Relaxed crystal structures

Hf7SiO16 (P1), relaxed in r2SCAN+rVV10:
{"group": "P1", "cell": {"a": 7.299, "b": 7.313, "c": 10.082, "alpha": 84.71, "beta": 84.51, "gamma": 86.34}, "sites": [["Hf", "1a", 0, 0, 0], ["Hf", "1a", 0.0016, 0.0226, 0.4887], ["Hf", "1a", 0.1716, 0.2608, 0.2166], ["Hf", "1a", 0.1926, 0.2363, 0.7376], ["Hf", "1a", 0.2049, 0.7293, 0.2288], ["Hf", "1a", 0.2257, 0.7074, 0.7061], ["Hf", "1a", 0.4616, 0.0551, 0.498], ["Hf", "1a", 0.4904, 0.5, 0.986], ["Hf", "1a", 0.6599, 0.7787, 0.2155], ["Hf", "1a", 0.6775, 0.7579, 0.7243], ["Hf", "1a", 0.7002, 0.2398, 0.2266], ["Hf", "1a", 0.718, 0.2233, 0.7232], ["Hf", "1a", 0.9479, 0.5348, 0.4879], ["Hf", "1a", 0.9706, 0.5491, 0.9837], ["Si", "1a", 0.4932, 0.055, 0.9856], ["Si", "1a", 0.5116, 0.5376, 0.4759], ["O", "1a", 0.0375, 0.7943, 0.396], ["O", "1a", 0.0582, 0.7932, 0.8811], ["O", "1a", 0.1218, 0.4788, 0.3282], ["O", "1a", 0.1309, 0.995, 0.1683], ["O", "1a", 0.1537, 0.464, 0.8319], ["O", "1a", 0.1921, 0.9825, 0.6318], ["O", "1a", 0.2341, 0.5267, 0.087], ["O", "1a", 0.2493, 0.108, 0.3871], ["O", "1a", 0.2756, 0.086, 0.9193], ["O", "1a", 0.296, 0.5072, 0.5719], ["O", "1a", 0.4205, 0.6784, 0.3406], ["O", "1a", 0.4311, 0.6734, 0.8271], ["O", "1a", 0.4347, 0.2137, 0.1218], ["O", "1a", 0.4517, 0.8384, 0.085], ["O", "1a", 0.4544, 0.1887, 0.6641], ["O", "1a", 0.4868, 0.7797, 0.5767], ["O", "1a", 0.5374, 0.3272, 0.4042], ["O", "1a", 0.5599, 0.2713, 0.898], ["O", "1a", 0.6281, 0.9612, 0.8516], ["O", "1a", 0.6309, 0.9906, 0.334], ["O", "1a", 0.6521, 0.5074, 0.138], ["O", "1a", 0.6645, 0.4784, 0.6123], ["O", "1a", 0.7219, 0.0326, 0.0817], ["O", "1a", 0.7257, 0.611, 0.3886], ["O", "1a", 0.748, 0.0113, 0.5972], ["O", "1a", 0.7517, 0.5695, 0.8788], ["O", "1a", 0.9101, 0.2085, 0.3453], ["O", "1a", 0.9304, 0.7351, 0.1292], ["O", "1a", 0.9376, 0.1671, 0.8382], ["O", "1a", 0.9507, 0.6985, 0.6426], ["O", "1a", 0.9558, 0.2931, 0.0905], ["O", "1a", 0.9847, 0.2846, 0.5988]]}

Ba2Hf2(O2)F10 (C2/m), relaxed in r2SCAN+rVV10:
{"group": "C2/m", "cell": {"a": 11.195, "b": 7.799, "c": 5.163, "beta": 90.41}, "sites": [["Ba", "4i", 0.233, 0, 0.4369], ["Hf", "4g", 0, 0.263, 0], ["O", "4i", 0.0301, 0, 0.1281], ["F", "4i", 0.5815, 0, 0.8675], ["F", "8j", 0.1548, 0.2046, 0.8108], ["F", "8j", 0.1032, 0.3036, 0.3174]]}

Ca2Hf2OF12 (Cm), relaxed in r2SCAN+rVV10:
{"group": "Cm", "cell": {"a": 8.408, "b": 8.466, "c": 8.538, "beta": 89.71}, "sites": [["Hf", "2a", 0, 0, 0], ["Hf", "2a", 0.5076, 0, 0.5064], ["Ca", "2a", 0.0082, 0, 0.5158], ["Ca", "2a", 0.5041, 0, 0.0032], ["O", "2a", 0.0382, 0, 0.2433], ["F", "2a", 0.8614, 0, 0.2414], ["F", "2a", 0.2388, 0, 1.0161], ["F", "2a", 0.7667, 0, 0.9463], ["F", "4b", -0.0099, 0.2356, 0.0077], ["F", "2a", 0.0471, 0, 0.7719], ["F", "2a", 0.7424, 0, 0.5423], ["F", "2a", 0.2719, 0, 0.482], ["F", "4b", 0.5061, 0.2362, 0.5057], ["F", "2a", 0.4766, 0, 0.739], ["F", "2a", 0.5347, 0, 0.2715]]}

CaHfF6 (Fm-3m), relaxed in r2SCAN+rVV10:
{"group": "Fm-3m", "cell": {"a": 8.481}, "sites": [["Hf", "4a", 0, 0, 0], ["Ca", "4b", 0.5, 0.5, 0.5], ["F", "24e", 0.2357, 0, 0]]}

Cs4Hf2OF12 (P1), relaxed in r2SCAN+rVV10:
{"group": "P1", "cell": {"a": 6.375, "b": 6.403, "c": 10.008, "alpha": 90.13, "beta": 90.46, "gamma": 119.92}, "sites": [["Hf", "1a", 0.993, 0.986, 0.994], ["Hf", "1a", 0.0078, 0.0063, 0.4978], ["Cs", "1a", 0.3424, 0.6765, 0.355], ["Cs", "1a", 0.3485, 0.6805, 0.8285], ["Cs", "1a", 0.6597, 0.3252, 0.1542], ["Cs", "1a", 0.6745, 0.3376, 0.6496], ["O", "1a", 0.1485, 0.2547, 0.146], ["F", "1a", 0.1664, 0.4702, 0.0849], ["F", "1a", 0.1448, 0.8579, 0.1194], ["F", "1a", 0.8555, 0.1581, 0.8914], ["F", "1a", 0.865, 0.6872, 0.8833], ["F", "1a", 0.6793, 0.8248, 0.093], ["F", "1a", 0.3005, 0.1557, 0.8899], ["F", "1a", 0.1545, 0.8507, 0.6096], ["F", "1a", 0.1591, 0.3076, 0.6104], ["F", "1a", 0.7105, 0.8535, 0.6119], ["F", "1a", 0.8464, 0.1552, 0.3945], ["F", "1a", 0.8533, 0.7066, 0.3857], ["F", "1a", 0.3167, 0.1557, 0.3959]]}

Mg2Hf2OHF13 (P1), relaxed in r2SCAN+rVV10:
{"group": "P1", "cell": {"a": 5.79, "b": 5.453, "c": 7.986, "alpha": 92.39, "beta": 88.37, "gamma": 90.36}, "sites": [["Hf", "1a", 0, 0, 0], ["Hf", "1a", 0.5166, 0.4672, 0.4986], ["Mg", "1a", 0.0232, -0.0274, 0.5153], ["Mg", "1a", 0.4983, 0.504, -0.0016], ["F", "1a", 0.2433, 0.2571, 0.9764], ["F", "1a", 0.7534, 0.2569, 1.0005], ["F", "1a", 0.2376, 0.7405, 1.0072], ["F", "1a", 0.7452, 0.7542, 1.0169], ["F", "1a", 0.2364, 0.2537, 0.5365], ["F", "1a", 0.7794, 0.2351, 0.5515], ["F", "1a", 0.2799, 0.7405, 0.5075], ["F", "1a", 0.7821, 0.7123, 0.4871], ["F", "1a", 0.978, 0.0226, 0.2601], ["F", "1a", -0.0041, 0.9441, 0.7563], ["F", "1a", 0.4927, 0.5165, 0.2495], ["F", "1a", 0.5133, 0.524, 0.7508], ["O", "1a", 0.5564, 0.0824, 0.352], ["F", "1a", 0.4251, 1.0315, 0.2066], ["H", "1a", 0.7139, 0.0522, 0.3039]]}

Cs8Rb2Hf5O2F30 (P-1), relaxed in r2SCAN+rVV10:
{"group": "P-1", "cell": {"a": 6.343, "b": 7.958, "c": 18.389, "alpha": 95.42, "beta": 89.59, "gamma": 113.37}, "sites": [["Hf", "1a", 0, 0, 0], ["Hf", "2i", 0.8011, 0.6076, 0.1987], ["Hf", "2i", 0.6004, 0.2125, 0.4013], ["Cs", "2i", 0.54, 0.0846, 0.1266], ["Cs", "2i", 0.2598, 0.5217, 0.073], ["Cs", "2i", 0.3389, 0.6873, 0.3206], ["Cs", "2i", 0.0599, 0.1314, 0.2749], ["Rb", "2i", 0.1257, 0.2492, 0.5402], ["O", "2i", 0.5586, 0.2224, 0.516], ["F", "2i", 0.774, 0.3902, 0.5146], ["F", "2i", 0.7749, 0.0549, 0.4174], ["F", "2i", 0.272, 0.028, 0.4077], ["F", "2i", 0.4766, 0.4062, 0.3972], ["F", "2i", 0.5456, 0.1053, 0.2972], ["F", "2i", 0.9022, 0.4001, 0.3743], ["F", "2i", 0.9396, 0.4252, 0.2113], ["F", "2i", 0.847, 0.7089, 0.3042], ["F", "2i", 0.4846, 0.4232, 0.2159], ["F", "2i", 0.6594, 0.7868, 0.1837], ["F", "2i", 0.7494, 0.5102, 0.0931], ["F", "2i", 0.1199, 0.7895, 0.1839], ["F", "2i", 0.1365, 0.817, 0.0144], ["F", "2i", 0.0457, 0.0962, 0.1059], ["F", "2i", 0.6798, 0.8185, 0.0143]]}

Cs8Hf5O2H2F30 (P-1), relaxed in r2SCAN+rVV10:
{"group": "P-1", "cell": {"a": 6.379, "b": 8.057, "c": 17.066, "alpha": 93.94, "beta": 83.78, "gamma": 113.55}, "sites": [["Hf", "1a", 0, 0, 0], ["Hf", "2i", 0.7157, 0.5668, 0.2127], ["Hf", "2i", 0.4377, 0.1301, 0.4301], ["Cs", "2i", 0.4884, 0.0554, 0.1385], ["Cs", "2i", 0.2293, 0.5085, 0.0781], ["Cs", "2i", 0.1856, 0.6042, 0.3559], ["Cs", "2i", 0.9591, 0.0738, 0.2927], ["O", "2i", 0.3314, 0.312, 0.5256], ["H", "2i", 0.3005, 0.3094, 0.5848], ["F", "2i", 0.2042, 0.4129, 0.5084], ["F", "2i", 0.4679, 0.0283, 0.3218], ["F", "2i", 0.5348, 0.9024, 0.4486], ["F", "2i", 0.3725, 0.3086, 0.3765], ["F", "2i", 0.7744, 0.2698, 0.4234], ["F", "2i", 0.1227, 0.9431, 0.4343], ["F", "2i", 0.8308, 0.3802, 0.2365], ["F", "2i", 0.7255, 0.6571, 0.3278], ["F", "2i", 0.3893, 0.3885, 0.2209], ["F", "2i", 0.593, 0.7525, 0.1961], ["F", "2i", 0.7279, 0.4919, 0.0995], ["F", "2i", 0.0432, 0.7438, 0.1991], ["F", "2i", 0.1335, 0.8188, 0.0156], ["F", "2i", 0.0043, 0.0759, 0.1143], ["F", "2i", 0.6768, 0.8149, 0.0154]]}

Tl2HfF6 (P-3m1), relaxed in r2SCAN+rVV10:
{"group": "P-3m1", "cell": {"a": 6.039, "c": 4.727}, "sites": [["Hf", "1a", 0, 0, 0], ["Tl", "2d", "1/3", "2/3", 0.6783], ["F", "6i", 0.1592, 0.8408, 0.2354]]}

Tl10Hf5O2F30 (P-1), relaxed in r2SCAN+rVV10:
{"group": "P-1", "cell": {"a": 6.122, "b": 7.677, "c": 18.098, "alpha": 96.19, "beta": 90.23, "gamma": 113.75}, "sites": [["Hf", "1a", 0, 0, 0], ["Hf", "2i", 0.808, 0.6088, 0.1936], ["Hf", "2i", 0.6177, 0.221, 0.3892], ["Tl", "2i", 0.5403, 0.0766, 0.1274], ["Tl", "2i", 0.2675, 0.5316, 0.0668], ["Tl", "2i", 0.3488, 0.6848, 0.3154], ["Tl", "2i", 0.0717, 0.1422, 0.2644], ["Tl", "2i", 0.1029, 0.2424, 0.5455], ["O", "2i", 0.7872, 0.3823, 0.4925], ["F", "2i", 0.5604, 0.2398, 0.5178], ["F", "2i", 0.7579, 0.035, 0.4094], ["F", "2i", 0.2887, 0.0121, 0.3962], ["F", "2i", 0.4597, 0.4011, 0.3825], ["F", "2i", 0.5725, 0.1157, 0.2817], ["F", "2i", 0.9333, 0.4056, 0.3582], ["F", "2i", 0.9556, 0.4217, 0.2032], ["F", "2i", 0.8577, 0.7131, 0.3015], ["F", "2i", 0.4814, 0.4169, 0.212], ["F", "2i", 0.66, 0.7944, 0.1797], ["F", "2i", 0.7447, 0.5087, 0.0855], ["F", "2i", 0.1398, 0.8005, 0.1807], ["F", "2i", 0.1377, 0.8083, 0.0142], ["F", "2i", 0.0521, 0.1, 0.1083], ["F", "2i", 0.6672, 0.8116, 0.014]]}

K4Hf2(O2)F10 (Pnnm), relaxed in r2SCAN+rVV10:
{"group": "Pnnm", "cell": {"a": 11.226, "b": 7.121, "c": 6.446}, "sites": [["Hf", "4g", 0.9446, 0.2673, 0], ["K", "4g", 0.656, 0.0004, 0], ["K", "4g", 0.6485, 0.5, 0], ["O", "4g", 0.9348, 0.9743, 0], ["F", "4g", 0.8955, 0.5516, 0], ["F", "8h", 0.0068, 0.2705, 0.2962], ["F", "8h", 0.2051, 0.747, 0.1925]]}

K4Hf2(O2)F10 (C2/m), relaxed in r2SCAN+rVV10:
{"group": "C2/m", "cell": {"a": 18.602, "b": 5.923, "c": 6.533, "beta": 118.47}, "sites": [["Hf", "4i", 0.1237, 0, 0.0996], ["K", "2c", 0, 0, 0.5], ["K", "2b", 0, 0.5, 0], ["K", "4i", 0.2466, 0, 0.765], ["O", "4i", 0.0109, 0, 0.1251], ["F", "4i", 0.2394, 0, 0.167], ["F", "8j", 0.1088, 0.2439, 0.8661], ["F", "8j", 0.152, 0.2449, 0.3365]]}
